Relaxed structures: NaHgF3

Films of NaHgF3 with (11-20) faces were cut to different thicknesses. Each has the bulk's composition, and bare surfaces. The in-plane lattice was held at the bulk's, and all atoms relaxed.

NaHgF3 (R3c), relaxed in r2SCAN+D3(BJ)-ATM:
{"group": "R3c", "cell": {"a": 5.839, "c": 14.729}, "sites": [["F", "18b", 0.0075, 0.2972, 0.1041], ["Hg", "6a", 0, 0, 0.2178], ["Na", "6a", 0, 0, 0.4989]]}

The (11-20) surface of NaHgF3 (R3c), 5.9 Å film, relaxed in HSE06:
20
Lattice="8.4771 -0.0446 0 -0.3396 6.1149 0 0 0 18.336" pbc="T T F"
F -0.222 4.934 6.752
F 2.332 1.736 6.923
Na 0.167 2.873 7.505
Hg 1.726 5.967 7.625
F 6.255 2.993 7.917
Na 4.026 3.04 7.982
Hg 6.566 5.306 8.151
F 4.39 5.399 8.161
F 2.017 4.053 8.341
F 8.319 0.903 8.584
F 8.149 3.961 9.752
F 2.187 0.995 9.995
Hg 6.736 2.248 10.185
F 4.56 2.341 10.175
Na 4.196 -0.017 10.354
F 6.086 6.05 10.419
Hg 1.896 2.909 10.711
Na -0.003 5.931 10.831
F 2.162 4.793 11.413
F -0.052 1.876 11.584

The (11-20) surface of NaHgF3 (R3c), 5.9 Å film, relaxed in PBEsol:
20
Lattice="8.4364 -0.0002 0 -0.3061 6.065 0 0 0 18.336" pbc="T T F"
F -0.212 4.92 6.757
F 2.298 1.75 6.93
Na 0.178 2.851 7.497
Hg 1.735 5.94 7.666
F 6.259 2.975 7.896
Na 4.037 3.022 7.97
Hg 6.565 5.301 8.188
F 4.385 5.379 8.188
F 2.037 4.015 8.338
F 8.318 0.943 8.623
F 8.165 3.975 9.713
F 2.19 0.982 9.998
F 4.538 2.347 10.148
Hg 6.718 2.268 10.148
F 6.106 6.008 10.44
Na 3.884 6.054 10.366
Hg 1.888 2.907 10.67
Na 0.025 5.883 10.839
F 2.145 4.782 11.406
F -0.059 1.888 11.579

The (11-20) surface of NaHgF3 (R3c), 5.9 Å film, relaxed in r2SCAN:
20
Lattice="8.3796 0.0595 0 -0.2612 5.9965 0 0 0 18.336" pbc="T T F"
F -0.17 4.872 6.755
F 2.297 1.759 6.891
Na 0.22 2.82 7.503
Hg 1.782 5.881 7.665
Na 4.023 2.982 7.94
F 6.234 2.978 7.889
Hg 6.542 5.313 8.174
F 4.359 5.38 8.195
F 2.067 3.952 8.38
F 8.268 1.004 8.65
F 8.137 4.003 9.686
F 2.197 0.954 9.956
F 4.49 2.382 10.141
Hg 6.673 2.315 10.162
Na 3.893 5.98 10.396
F 6.103 5.976 10.447
Hg 1.912 2.883 10.671
Na 0.09 5.819 10.833
F 2.167 4.757 11.445
F -0.039 1.874 11.581

The (11-20) surface of NaHgF3 (R3c), 5.9 Å film, relaxed in r2SCAN+D3(BJ)-ATM:
20
Lattice="8.3399 0.0966 0 -0.2331 5.9508 0 0 0 18.336" pbc="T T F"
F -0.148 4.842 6.744
F 2.293 1.761 6.86
Na 0.237 2.799 7.504
Hg 1.804 5.844 7.657
Na 4.018 2.95 7.928
F 6.217 2.979 7.884
Hg 6.529 5.315 8.167
F 4.35 5.384 8.189
F 2.084 3.921 8.398
F 8.235 1.033 8.661
F 8.119 4.008 9.675
F 2.2 0.946 9.938
F 4.466 2.408 10.147
Hg 6.645 2.34 10.169
Na 3.901 5.925 10.408
F 6.101 5.954 10.452
Hg 1.921 2.868 10.679
Na 0.12 5.774 10.832
F 2.176 4.736 11.476
F -0.031 1.867 11.592

The (11-20) surface of NaHgF3 (R3c), 8.8 Å film, relaxed in HSE06:
30
Lattice="8.4771 -0.0446 0 -0.3396 6.1149 0 0 0 21.2641" pbc="T T F"
F 6.007 3.913 6.797
F 4.271 0.779 6.949
F 0.295 5.401 7.144
Na 8.144 3.244 7.702
Hg 2.272 5.71 7.695
Hg 6.086 5.763 7.672
Na 4.287 2.825 7.819
F 1.907 3.147 8.211
F 7.093 1.389 8.525
F 4.075 4.915 8.793
F 7.19 4.245 9.522
F 2.049 0.453 9.843
F 4.426 2.128 9.973
Hg 2.195 2.703 10.411
Na 8.073 6.054 10.533
Na 3.834 6.077 10.731
Hg 6.433 2.681 10.854
F 0.188 2.15 11.291
F 6.287 0.431 11.421
F 2.951 4.267 11.742
F -0.163 4.937 12.471
F 2.855 1.411 12.739
F 6.146 3.125 13.053
Na 0.049 2.847 13.445
Na 3.905 3.266 13.562
Hg 6.51 5.688 13.57
Hg 1.848 5.785 13.592
F 4.534 5.379 14.12
F 0.032 0.801 14.315
F 1.768 3.935 14.467

The (11-20) surface of NaHgF3 (R3c), 8.8 Å film, relaxed in PBEsol:
30
Lattice="8.4364 -0.0002 0 -0.3061 6.065 0 0 0 21.2641" pbc="T T F"
F 6.006 3.902 6.807
F 4.271 0.746 6.965
F 0.296 5.401 7.209
Na 8.127 3.251 7.699
Hg 2.296 5.635 7.744
Hg 6.074 5.744 7.72
Na 4.294 2.801 7.828
F 1.928 3.146 8.187
F 7.042 1.434 8.568
F 4.093 4.869 8.855
F 7.174 4.263 9.51
F 2.046 0.481 9.859
F 4.415 2.14 9.981
Hg 2.195 2.721 10.408
Na 8.366 0.01 10.492
Na 4.148 0.01 10.772
Hg 6.413 2.721 10.856
F 0.197 2.14 11.283
F 6.264 0.481 11.405
F 2.956 4.263 11.754
F -0.125 4.869 12.409
F 2.823 1.434 12.696
F 6.146 3.146 13.077
Na 0.076 2.801 13.436
Hg 6.515 5.635 13.52
Hg 1.856 5.744 13.544
Na 3.908 3.251 13.565
F 4.514 5.401 14.055
F 0.053 0.747 14.299
F 1.788 3.902 14.457

The (11-20) surface of NaHgF3 (R3c), 8.8 Å film, relaxed in r2SCAN:
30
Lattice="8.3796 0.0595 0 -0.2612 5.9965 0 0 0 21.2641" pbc="T T F"
F 6.001 3.869 6.846
F 4.255 0.771 6.975
F 0.294 5.352 7.208
Na 8.095 3.249 7.685
Na 4.262 2.824 7.809
Hg 2.296 5.628 7.75
Hg 6.076 5.73 7.781
F 1.941 3.105 8.178
F 7.099 1.458 8.673
F 4.097 4.844 8.885
F 7.213 4.269 9.507
F 2.014 0.46 9.875
F 4.392 2.134 9.928
Hg 2.166 2.733 10.416
Na 8.288 0.094 10.478
Na 4.099 0.064 10.786
Hg 6.356 2.762 10.849
F 0.202 2.104 11.336
F 6.204 0.49 11.389
F 3.023 4.239 11.757
F -0.093 4.814 12.38
F 2.909 1.428 12.592
F 6.13 3.135 13.086
Na 0.073 2.794 13.455
Hg 1.886 5.7 13.483
Hg 6.486 5.658 13.514
Na 3.906 3.22 13.58
F 4.483 5.382 14.056
F 0.065 0.742 14.289
F 1.812 3.84 14.418

The (11-20) surface of NaHgF3 (R3c), 8.8 Å film, relaxed in r2SCAN+D3(BJ)-ATM:
30
Lattice="8.3399 0.0966 0 -0.2331 5.9508 0 0 0 21.2641" pbc="T T F"
F 5.996 3.856 6.844
F 4.236 0.782 6.96
F 0.304 5.323 7.197
Na 8.079 3.248 7.675
Na 4.259 2.824 7.804
Hg 2.302 5.61 7.751
Hg 6.073 5.717 7.788
F 1.95 3.081 8.176
F 7.083 1.482 8.691
F 4.103 4.829 8.891
F 7.219 4.265 9.505
F 1.998 0.457 9.877
F 4.376 2.136 9.916
Hg 2.151 2.738 10.416
Na 8.243 0.133 10.476
Na 4.073 0.085 10.788
Hg 6.321 2.786 10.848
F 0.206 2.088 11.348
F 6.168 0.505 11.387
F 3.049 4.217 11.759
F -0.067 4.781 12.373
F 2.913 1.434 12.573
F 6.12 3.129 13.088
Na 0.089 2.775 13.46
Hg 1.903 5.669 13.476
Hg 6.472 5.659 13.513
Na 3.909 3.2 13.589
F 4.474 5.372 14.067
F 0.066 0.734 14.304
F 1.826 3.808 14.42

The (11-20) surface of NaHgF3 (R3c), 11.7 Å film, relaxed in HSE06:
40
Lattice="8.4771 -0.0446 0 -0.3396 6.1149 0 0 0 24.1922" pbc="T T F"
F 6.04 3.924 6.839
F 4.318 0.766 6.911
F 0.354 5.404 7.021
Hg 2.308 5.701 7.65
Na 4.262 2.831 7.744
Na 8.204 3.287 7.656
Hg 6.124 5.782 7.703
F 1.939 3.149 8.2
F 7.134 1.444 8.486
F 4.093 4.92 8.787
F 7.338 4.322 9.522
F 1.993 0.47 9.767
F 4.467 2.06 9.857
Hg 2.204 2.636 10.407
Hg 6.442 2.636 10.65
Na 3.766 6.042 10.743
Na -0.32 6.078 10.729
F 0.127 2.215 11.349
F 6.276 0.387 11.424
F 2.901 4.192 11.739
F 3.071 1.134 12.453
F 6.106 3.444 12.768
F -0.043 5.273 12.843
Na 3.936 2.985 13.449
Na -0.151 3.021 13.464
Hg 6.272 5.693 13.542
Hg 2.034 5.694 13.785
F 4.297 5.117 14.335
F 1.823 3.528 14.425
F 7.508 1.264 14.67
F 4.263 1.863 15.405
F 6.964 4.502 15.706
F 2.109 0.092 15.992
Na 4.093 5.888 16.448
Na 8.374 0.23 16.536
Hg 2.478 2.644 16.542
Hg 6.294 2.724 16.489
F 0.524 2.347 17.171
F 4.148 3.824 17.281
F 6.21 0.867 17.353

The (11-20) surface of NaHgF3 (R3c), 11.7 Å film, relaxed in PBEsol:
40
Lattice="8.4364 -0.0002 0 -0.3061 6.065 0 0 0 24.1922" pbc="T T F"
F 4.326 0.723 6.939
F 6.048 3.894 6.861
F 0.362 5.388 7.074
Na 8.192 3.283 7.662
Hg 2.334 5.622 7.693
Na 4.268 2.799 7.751
Hg 6.126 5.744 7.762
F 1.965 3.146 8.182
F 7.1 1.472 8.533
F 4.119 4.858 8.847
F 7.341 4.341 9.522
F 1.982 0.503 9.77
F 4.443 2.058 9.868
Hg 2.2 2.658 10.412
Hg 6.411 2.672 10.647
Na -0.294 6.06 10.726
Na 3.776 6.026 10.762
F 6.24 0.435 11.422
F 0.132 2.23 11.355
F 2.871 4.213 11.756
F 3.024 1.181 12.436
F 6.087 3.468 12.77
F -0.021 5.263 12.838
Na 3.929 2.994 13.431
Na -0.141 3.028 13.466
Hg 6.258 5.705 13.545
Hg 2.047 5.69 13.78
F 4.29 5.091 14.324
F 1.829 3.536 14.422
F 7.494 1.308 14.67
F 4.272 1.826 15.345
F 6.946 4.505 15.659
F 2.118 0.113 16.01
Hg 6.279 2.711 16.43
Na 4.115 5.831 16.441
Na 8.346 0.25 16.53
Hg 2.487 2.589 16.499
F 0.515 2.355 17.119
F 6.201 0.861 17.332
F 4.173 3.756 17.253

The (11-20) surface of NaHgF3 (R3c), 11.7 Å film, relaxed in r2SCAN:
40
Lattice="8.3796 0.0595 0 -0.2612 5.9965 0 0 0 24.1922" pbc="T T F"
F 6.048 3.844 6.916
F 4.312 0.729 6.967
F 0.347 5.335 7.099
Na 4.243 2.807 7.742
Na 8.163 3.266 7.668
Hg 2.331 5.606 7.713
Hg 6.135 5.716 7.837
F 1.979 3.111 8.177
F 7.173 1.474 8.668
F 4.132 4.809 8.887
F 7.39 4.343 9.533
F 1.967 0.495 9.79
F 4.41 2.051 9.832
Hg 2.174 2.687 10.428
Na 8.368 0.104 10.703
Hg 6.344 2.735 10.655
Na 3.782 6.001 10.759
F 6.181 0.444 11.403
F 0.141 2.225 11.399
F 2.908 4.227 11.785
F 3.039 1.229 12.407
F 6.05 3.443 12.789
F 0.01 5.224 12.793
Na 3.912 3.003 13.434
Na 8.238 3.102 13.489
Hg 6.214 5.733 13.537
Hg 2.044 5.686 13.764
F 1.836 3.493 14.402
F 4.279 5.049 14.36
F 7.521 1.344 14.66
F 4.262 1.811 15.305
F 7.042 4.472 15.524
F 2.11 0.113 16.015
Hg 6.265 2.718 16.355
Na 8.294 0.267 16.524
Hg 2.461 2.608 16.479
Na 4.113 5.805 16.45
F 0.478 2.337 17.093
F 4.181 3.728 17.226
F 6.179 0.846 17.276

The (11-20) surface of NaHgF3 (R3c), 11.7 Å film, relaxed in r2SCAN+D3(BJ)-ATM:
40
Lattice="8.3399 0.0966 0 -0.2331 5.9508 0 0 0 24.1922" pbc="T T F"
F 6.044 3.828 6.919
F 4.295 0.732 6.961
F 0.356 5.306 7.098
Na 4.242 2.803 7.739
Na 8.147 3.261 7.664
Hg 2.338 5.581 7.722
Hg 6.134 5.701 7.853
F 1.991 3.09 8.172
F 7.168 1.491 8.701
F 4.143 4.786 8.902
F 7.4 4.34 9.532
F 1.954 0.494 9.796
F 4.392 2.05 9.825
Hg 2.158 2.694 10.429
Na 8.322 0.15 10.701
Hg 6.308 2.766 10.654
Na 3.788 5.974 10.764
F 6.145 0.463 11.402
F 0.145 2.216 11.41
F 2.912 4.219 11.79
F 3.028 1.243 12.402
F 6.029 3.438 12.791
F 0.028 5.192 12.782
Na 3.905 2.999 13.428
Na 8.205 3.125 13.492
Hg 6.191 5.741 13.538
Hg 2.042 5.669 13.764
F 1.838 3.469 14.396
F 4.275 5.026 14.367
F 7.516 1.365 14.66
F 4.26 1.811 15.29
F 7.051 4.466 15.492
F 2.108 0.115 16.02
Hg 6.251 2.726 16.339
Na 8.263 0.285 16.528
Hg 2.455 2.606 16.47
Na 4.125 5.778 16.453
F 0.473 2.331 17.094
F 4.179 3.708 17.232
F 6.161 0.853 17.273
